Relaxed crystal structures

Y2AsSe (R-3m), relaxed in r2SCAN:
{"group": "R-3m", "cell": {"a": 4.094, "c": 20.133}, "sites": [["Y", "6c", 0, 0, 0.2543], ["As", "3a", 0, 0, 0], ["Se", "3b", 0, 0, 0.5]]}

ScHfAs2 (P4/mmm), relaxed in r2SCAN:
{"group": "P4/mmm", "cell": {"a": 3.837, "c": 5.409}, "sites": [["Sc", "1a", 0, 0, 0], ["Hf", "1d", 0.5, 0.5, 0.5], ["As", "1c", 0.5, 0.5, 0], ["As", "1b", 0, 0, 0.5]]}

ScAl7As (P4/nmm), relaxed in r2SCAN:
{"group": "P4/nmm", "origin": 2, "cell": {"a": 3.92, "c": 19.723}, "sites": [["Sc", "2c", 0.25, 0.25, 0.4342], ["As", "2c", 0.25, 0.25, 0.5715], ["Al", "2c", 0.25, 0.25, -0.0016], ["Al", "4f", 0.75, 0.25, 0.1025], ["Al", "2c", 0.25, 0.25, 0.2039], ["Al", "2c", 0.25, 0.25, 0.7912], ["Al", "4f", 0.75, 0.25, 0.309]]}

ScAl7As (P4/nmm), no spin, relaxed in r2SCAN:
{"group": "P4/nmm", "origin": 2, "cell": {"a": 3.946, "c": 20.24}, "sites": [["Sc", "2c", 0.25, 0.25, 0.4364], ["As", "2c", 0.25, 0.25, 0.5695], ["Al", "2a", 0.75, 0.25, 0], ["Al", "2c", 0.25, 0.25, 0.0967], ["Al", "2c", 0.25, 0.25, 0.8995], ["Al", "4f", 0.75, 0.25, 0.1983], ["Al", "2c", 0.25, 0.25, 0.2901], ["Al", "2c", 0.25, 0.25, 0.6936]]}

Na15Sc2Se3 (R-3m), relaxed in r2SCAN:
{"group": "R-3m", "cell": {"a": 3.85, "c": 157.753}, "sites": [["Se", "3a", 0, 0, 0], ["Sc", "6c", 0, 0, 0.3435], ["Se", "6c", 0, 0, 0.6866], ["Na", "6c", 0, 0, 0.0317], ["Na", "6c", 0, 0, 0.3853], ["Na", "6c", 0, 0, 0.7379], ["Na", "6c", 0, 0, 0.0904], ["Na", "6c", 0, 0, 0.4428], ["Na", "6c", 0, 0, 0.7952], ["Na", "6c", 0, 0, 0.1476], ["Na", "3b", 0, 0, 0.5]]}

Ca7ScAs2 (R-3m), relaxed in r2SCAN:
{"group": "R-3m", "cell": {"a": 4.04, "c": 77.936}, "sites": [["Sc", "3a", 0, 0, 0], ["As", "6c", 0, 0, 0.6861], ["Ca", "6c", 0, 0, 0.3732], ["Ca", "6c", 0, 0, 0.0848], ["Ca", "6c", 0, 0, 0.7925], ["Ca", "3b", 0, 0, 0.5]]}

Sc4GeAs3 (Cmmm), relaxed in r2SCAN:
{"group": "Cmmm", "cell": {"a": 7.841, "b": 10.984, "c": 3.831}, "sites": [["Sc", "4g", 0.2545, 0, 0], ["Sc", "4j", 0, 0.2504, 0.5], ["As", "2c", 0.5, 0, 0.5], ["As", "4e", 0.25, 0.25, 0], ["Ge", "2d", 0, 0, 0.5]]}

Na7ScSe2 (R-3m), relaxed in r2SCAN:
{"group": "R-3m", "cell": {"a": 3.888, "c": 75.441}, "sites": [["Sc", "3a", 0, 0, 0], ["Se", "6c", 0, 0, 0.6871], ["Na", "6c", 0, 0, 0.3783], ["Na", "6c", 0, 0, 0.0869], ["Na", "6c", 0, 0, 0.7937], ["Na", "3b", 0, 0, 0.5]]}

Lu4As3Se (Cmmm), relaxed in PBEsol:
{"group": "Cmmm", "cell": {"a": 7.918, "b": 11.189, "c": 3.963}, "sites": [["Lu", "4g", 0.2569, 0, 0], ["Lu", "4j", 0, 0.2531, 0.5], ["As", "2c", 0.5, 0, 0.5], ["As", "4e", 0.25, 0.25, 0], ["Se", "2d", 0, 0, 0.5]]}

ScCu7As (P4/nmm), relaxed in r2SCAN:
{"group": "P4/nmm", "origin": 2, "cell": {"a": 3.712, "c": 16.998}, "sites": [["Sc", "2c", 0.25, 0.25, 0.4343], ["As", "2c", 0.25, 0.25, 0.5974], ["Cu", "2c", 0.25, 0.25, 0.0001], ["Cu", "4f", 0.75, 0.25, 0.099], ["Cu", "2c", 0.25, 0.25, 0.1989], ["Cu", "2c", 0.25, 0.25, 0.8028], ["Cu", "4f", 0.75, 0.25, 0.2985]]}
